Relaxed structures from a DFT study of F on O's site next to interstitial H in HfO2 (P21/c); at a 4-fold site of O

They can include metastable forms, forms that only their symmetry keeps from distorting, and reference structures, such as a clean host or a free molecule. Many lattices were held, and may come from another functional. Learned potentials proposed many of the starting structures, and made any amorphous part.

A supercell with the defect (1 F, 1 H, 32 Hf and 63 O atoms, charge -2), relaxed in HSE06:
97
Lattice="1.7293 0 -10.4475 9.3624 0 5.2101 -5.1136 -10.3633 0.0068" pbc="T T T"
O -1.287 -8.658 -9.64
Hf -2.472 -10.143 -8.907
O -0.784 -6.064 -8.626
O 4.341 -0.898 -8.6
O 1.056 -3.845 -7.957
O 1.019 -9.013 -7.896
O 1.523 -6.507 -7.732
O 1.52 -1.332 -7.72
O 3.371 -4.307 -7.059
O -1.737 -9.492 -7.028
Hf 5.078 -5.423 -6.753
Hf -0.017 -5.408 -6.743
Hf 5.121 -0.236 -6.734
Hf 2.185 -2.811 -6.321
Hf 7.291 -2.827 -6.304
Hf 2.147 -8.022 -6.188
O -1.15 -6.979 -6.043
O 3.915 -6.853 -5.978
O 3.902 -1.76 -6.03
H 1.648 -9.85 -5.831
O 5.785 -9.113 -5.358
O 0.591 -3.878 -5.352
O 5.738 -3.988 -5.339
O 6.271 -6.462 -5.116
O 1.136 -6.332 -5.146
O 6.232 -1.44 -5.078
O 1.093 -1.243 -5.113
F -0.39 -9.881 -4.814
O 2.929 -3.507 -4.459
O 3.086 -8.704 -4.445
O 8.076 -3.506 -4.443
O -2.326 -8.519 -4.343
Hf -0.42 -7.638 -4.151
Hf 4.669 -7.54 -4.152
Hf 9.749 -2.351 -4.153
Hf -0.458 -2.358 -4.146
Hf 4.619 -2.372 -4.129
Hf 1.682 -10.079 -3.827
Hf -3.358 -10.143 -3.686
Hf 1.743 -4.964 -3.705
Hf 6.873 -4.971 -3.707
O -1.577 -5.977 -3.454
O 8.576 -0.865 -3.462
O 3.463 -6.065 -3.387
O 3.354 -0.998 -3.306
O 5.341 -9.026 -2.739
O 0.203 -3.834 -2.732
O 5.309 -3.846 -2.739
O 0.139 -9.025 -2.634
O 0.683 -6.526 -2.504
O 5.79 -6.508 -2.491
O 0.641 -1.333 -2.487
O 5.738 -1.325 -2.503
O 2.5 -9.447 -1.904
O -2.614 -9.506 -1.792
O 2.514 -4.28 -1.815
O 7.608 -4.315 -1.808
Hf 9.294 -0.198 -1.59
Hf -0.886 -5.408 -1.546
Hf 4.212 -5.395 -1.53
Hf 4.217 -0.229 -1.507
Hf 1.323 -8.004 -1.1
Hf 6.443 -7.998 -1.088
Hf 1.322 -2.802 -1.076
Hf 6.431 -2.793 -1.105
O -2.05 -6.909 -0.806
O 3.033 -6.878 -0.798
O 8.135 -1.689 -0.824
O 3.015 -1.7 -0.739
O 4.841 -9.104 -0.161
O -0.238 -9.107 -0.062
O -0.227 -3.934 -0.125
O 4.878 -3.91 -0.129
O 0.244 -6.445 0.113
O 5.342 -6.414 0.098
O 0.237 -1.263 0.132
O 5.346 -1.252 0.114
O 2.105 -8.675 0.739
O 2.081 -3.485 0.799
O 7.172 -3.43 0.786
Hf -1.311 -7.551 1.11
Hf 3.798 -7.559 1.066
Hf 3.796 -2.378 1.095
Hf 0.888 -4.978 1.528
Hf 6.043 -4.966 1.516
Hf 0.906 -10.114 1.557
O 2.603 -6.081 1.811
O 7.716 -0.873 1.787
O 4.46 -9.034 2.474
O 4.456 -3.85 2.493
O 4.927 -6.521 2.713
O 4.948 -1.34 2.723
O 1.742 -9.405 3.313
O 6.76 -4.329 3.405
Hf 8.453 -0.199 3.676
Hf 5.593 -7.995 4.125
O 7.285 -1.718 4.403

A supercell with the defect (1 F, 1 H, 32 Hf and 63 O atoms, charge -2), relaxed in PBEsol:
97
Lattice="1.7293 0 -10.4475 9.3624 0 5.2101 -5.1136 -10.3633 0.0068" pbc="T T T"
O -1.295 -8.643 -9.629
Hf 0.394 -2.35 -9.362
Hf -2.482 -10.136 -8.908
O -0.775 -6.051 -8.638
O 4.351 -0.878 -8.617
O 1.019 -9.008 -7.894
O 1.044 -3.845 -7.944
O 1.537 -6.511 -7.739
O 1.531 -1.337 -7.73
O -1.744 -9.5 -7.02
O 3.366 -4.319 -7.043
Hf 5.089 -5.424 -6.751
Hf -0.012 -5.417 -6.74
Hf 5.126 -0.233 -6.733
Hf 2.179 -2.817 -6.318
Hf 7.286 -2.83 -6.306
Hf 2.153 -8.022 -6.209
O -1.14 -6.999 -6.054
O 3.926 -6.876 -6.004
O 3.905 -1.763 -6.039
H 1.641 -9.837 -5.818
O 5.771 -9.114 -5.347
O 5.724 -3.98 -5.326
O 0.58 -3.892 -5.338
O 1.162 -6.353 -5.157
O 6.285 -6.456 -5.129
O 6.232 -1.424 -5.084
O 1.101 -1.245 -5.124
F -0.388 -9.842 -4.814
O 3.055 -8.679 -4.421
O 2.917 -3.491 -4.441
O 8.065 -3.488 -4.423
O -2.337 -8.499 -4.324
Hf 4.668 -7.535 -4.155
Hf -0.432 -7.623 -4.143
Hf -0.453 -2.357 -4.143
Hf 4.623 -2.372 -4.128
Hf 1.681 -10.091 -3.813
Hf -3.364 -10.139 -3.688
Hf 1.731 -4.966 -3.706
Hf 6.866 -4.97 -3.706
O -1.569 -5.965 -3.47
O 8.585 -0.845 -3.479
O 3.466 -6.049 -3.402
O 3.365 -0.981 -3.322
O 5.324 -9.024 -2.728
O 0.189 -3.833 -2.719
O 5.298 -3.845 -2.728
O 0.134 -9.023 -2.634
O 0.686 -6.529 -2.512
O 5.798 -6.513 -2.502
O 0.657 -1.336 -2.498
O 5.753 -1.328 -2.512
O 2.49 -9.474 -1.88
O -2.621 -9.522 -1.779
O 2.503 -4.298 -1.799
O 7.599 -4.337 -1.789
Hf 9.306 -0.206 -1.584
Hf -0.88 -5.409 -1.54
Hf 4.218 -5.399 -1.531
Hf 4.225 -0.233 -1.507
Hf 1.32 -8.008 -1.101
Hf 6.433 -8.002 -1.089
Hf 1.316 -2.806 -1.075
Hf 6.426 -2.801 -1.104
O -2.042 -6.926 -0.822
O 3.044 -6.898 -0.816
O 3.026 -1.718 -0.757
O 8.146 -1.713 -0.842
O -0.246 -9.109 -0.06
O 4.831 -9.11 -0.146
O -0.24 -3.934 -0.111
O 4.867 -3.914 -0.117
O 0.255 -6.44 0.103
O 5.354 -6.411 0.086
O 0.247 -1.259 0.121
O 5.358 -1.25 0.108
O 2.095 -8.654 0.759
O 2.072 -3.466 0.817
O 7.162 -3.411 0.804
Hf 3.807 -7.553 1.067
Hf -1.304 -7.547 1.106
Hf 3.802 -2.37 1.099
Hf 0.884 -4.971 1.529
Hf 6.034 -4.962 1.515
Hf 0.901 -10.111 1.554
O 2.612 -6.064 1.795
O 7.73 -0.854 1.77
O 4.45 -9.031 2.485
O 4.445 -3.847 2.504
O 4.936 -6.521 2.701
O 4.963 -1.337 2.718
O 1.735 -9.422 3.333
O 6.749 -4.348 3.422
Hf 8.464 -0.206 3.677
Hf 5.585 -7.999 4.122
O 7.291 -1.735 4.389

A supercell with the defect (1 F, 1 H, 32 Hf and 63 O atoms, charge -2), relaxed in RPBE:
97
Lattice="1.7293 0 -10.4475 9.3624 0 5.2101 -5.1136 -10.3633 0.0068" pbc="T T T"
O -1.316 -8.609 -9.6
Hf 0.395 -2.351 -9.363
Hf -2.482 -10.138 -8.91
O -0.753 -6.017 -8.67
O 4.374 -0.847 -8.648
O 0.996 -9.003 -7.881
O 1.025 -3.841 -7.936
O 1.551 -6.516 -7.743
O 1.547 -1.338 -7.74
O -1.768 -9.53 -6.999
O 3.345 -4.345 -7.016
Hf 5.086 -5.421 -6.753
Hf -0.013 -5.411 -6.739
Hf 5.13 -0.228 -6.736
Hf 2.176 -2.812 -6.319
Hf 7.287 -2.829 -6.305
Hf 2.136 -8.024 -6.194
O -1.11 -7.04 -6.089
O 3.926 -1.79 -6.073
O 3.935 -6.896 -6.026
H 1.635 -9.836 -5.814
O 5.759 -9.112 -5.343
O 5.707 -3.982 -5.318
O 0.566 -3.894 -5.331
O 1.168 -6.345 -5.158
O 6.298 -6.448 -5.138
O 6.244 -1.419 -5.088
O 1.118 -1.241 -5.132
F -0.426 -9.861 -4.812
O 3.048 -8.665 -4.394
O 2.903 -3.471 -4.42
O 8.045 -3.462 -4.394
O -2.355 -8.47 -4.291
Hf 4.675 -7.537 -4.158
Hf -0.422 -7.631 -4.148
Hf -0.452 -2.358 -4.143
Hf 4.626 -2.376 -4.131
Hf 1.673 -10.085 -3.816
Hf -3.361 -10.142 -3.686
Hf 1.732 -4.966 -3.702
Hf 6.864 -4.972 -3.704
O -1.54 -5.931 -3.51
O 8.6 -0.823 -3.506
O 3.488 -6.022 -3.429
O 3.36 -0.99 -3.322
O 5.31 -9.02 -2.724
O 0.178 -3.826 -2.71
O 5.285 -3.84 -2.72
O 0.115 -9.019 -2.626
O 0.705 -6.533 -2.519
O 5.817 -6.517 -2.51
O 0.666 -1.337 -2.503
O 5.767 -1.326 -2.518
O 2.47 -9.5 -1.851
O 7.574 -4.371 -1.751
O 2.484 -4.325 -1.766
O -2.641 -9.551 -1.744
Hf 9.307 -0.202 -1.589
Hf -0.874 -5.406 -1.545
Hf 4.221 -5.394 -1.532
Hf 4.226 -0.234 -1.502
Hf 1.318 -8.004 -1.098
Hf 6.435 -8.001 -1.088
Hf 1.314 -2.8 -1.071
Hf 6.425 -2.793 -1.101
O -2.017 -6.954 -0.856
O 8.169 -1.743 -0.874
O 3.066 -6.926 -0.848
O 3.045 -1.747 -0.774
O 4.822 -9.114 -0.142
O -0.256 -3.936 -0.105
O 4.853 -3.917 -0.108
O -0.261 -9.113 -0.049
O 0.27 -6.437 0.096
O 5.372 -6.407 0.076
O 0.259 -1.254 0.113
O 5.375 -1.246 0.103
O 2.079 -8.625 0.784
O 7.138 -3.375 0.84
O 2.049 -3.436 0.853
Hf 3.811 -7.556 1.064
Hf -1.304 -7.548 1.107
Hf 3.804 -2.376 1.103
Hf 0.88 -4.976 1.532
Hf 6.039 -4.968 1.514
Hf 0.901 -10.111 1.557
O 7.751 -0.821 1.735
O 2.632 -6.036 1.763
O 4.44 -9.027 2.489
O 4.433 -3.845 2.513
O 4.952 -6.522 2.692
O 4.98 -1.338 2.715
O 1.728 -9.426 3.348
O 6.732 -4.379 3.452
Hf 8.465 -0.199 3.675
Hf 5.588 -7.992 4.119
O 7.31 -1.759 4.356

A supercell with the defect (1 F, 1 H, 32 Hf and 63 O atoms, charge -2), relaxed in r2SCAN:
97
Lattice="1.7293 0 -10.4475 9.3624 0 5.2101 -5.1136 -10.3633 0.0068" pbc="T T T"
O -1.297 -8.642 -9.626
Hf 0.391 -2.353 -9.362
Hf -2.478 -10.142 -8.908
O -0.773 -6.05 -8.64
O 4.351 -0.883 -8.616
O 1.013 -9.011 -7.894
O 1.043 -3.845 -7.947
O 1.535 -6.51 -7.737
O 1.53 -1.334 -7.729
O -1.747 -9.504 -7.017
O 3.363 -4.319 -7.043
Hf 5.085 -5.42 -6.753
Hf -0.014 -5.41 -6.74
Hf 5.124 -0.235 -6.734
Hf 2.18 -2.811 -6.319
Hf 7.289 -2.826 -6.305
Hf 2.15 -8.02 -6.196
O -1.137 -7.002 -6.057
O 3.926 -6.869 -5.996
O 3.908 -1.767 -6.043
H 1.628 -9.831 -5.821
O 5.774 -9.113 -5.351
O 5.725 -3.982 -5.33
O 0.581 -3.886 -5.343
O 1.152 -6.34 -5.153
O 6.283 -6.456 -5.126
O 6.233 -1.429 -5.083
O 1.103 -1.245 -5.121
F -0.396 -9.858 -4.818
O 3.071 -8.69 -4.427
O 2.919 -3.495 -4.444
O 8.064 -3.49 -4.425
O -2.338 -8.505 -4.324
Hf 4.673 -7.541 -4.154
Hf -0.426 -7.635 -4.146
Hf -0.455 -2.361 -4.144
Hf 4.623 -2.377 -4.129
Hf 1.678 -10.085 -3.822
Hf -3.362 -10.145 -3.687
Hf 1.737 -4.967 -3.704
Hf 6.869 -4.973 -3.706
O -1.566 -5.961 -3.474
O 8.583 -0.851 -3.477
O 3.47 -6.053 -3.401
O 3.364 -0.987 -3.32
O 5.328 -9.026 -2.732
O 0.192 -3.833 -2.722
O 5.298 -3.846 -2.731
O 0.13 -9.023 -2.633
O 0.691 -6.527 -2.508
O 5.802 -6.512 -2.5
O 0.655 -1.335 -2.494
O 5.753 -1.326 -2.511
O 2.489 -9.466 -1.885
O -2.623 -9.522 -1.776
O 2.506 -4.294 -1.8
O 7.597 -4.335 -1.788
Hf 9.3 -0.2 -1.589
Hf -0.881 -5.406 -1.544
Hf 4.217 -5.395 -1.531
Hf 4.222 -0.23 -1.508
Hf 1.32 -8.003 -1.1
Hf 6.438 -7.999 -1.088
Hf 1.318 -2.802 -1.075
Hf 6.428 -2.793 -1.103
O -2.039 -6.925 -0.824
O 3.044 -6.894 -0.815
O 3.026 -1.716 -0.754
O 8.146 -1.709 -0.84
O 4.831 -9.109 -0.152
O -0.247 -9.109 -0.059
O -0.24 -3.933 -0.115
O 4.867 -3.913 -0.12
O 0.255 -6.442 0.106
O 5.355 -6.413 0.088
O 0.247 -1.26 0.124
O 5.359 -1.251 0.108
O 2.096 -8.657 0.755
O 2.071 -3.47 0.818
O 7.16 -3.413 0.805
Hf -1.307 -7.552 1.108
Hf 3.804 -7.559 1.066
Hf 3.8 -2.377 1.097
Hf 0.885 -4.978 1.53
Hf 6.038 -4.968 1.515
Hf 0.903 -10.114 1.555
O 2.612 -6.068 1.796
O 7.729 -0.857 1.77
O 4.45 -9.03 2.48
O 4.445 -3.848 2.502
O 4.939 -6.521 2.704
O 4.961 -1.338 2.718
O 1.739 -9.413 3.326
O 6.75 -4.345 3.422
Hf 8.461 -0.199 3.677
Hf 5.589 -7.994 4.122
O 7.293 -1.73 4.387
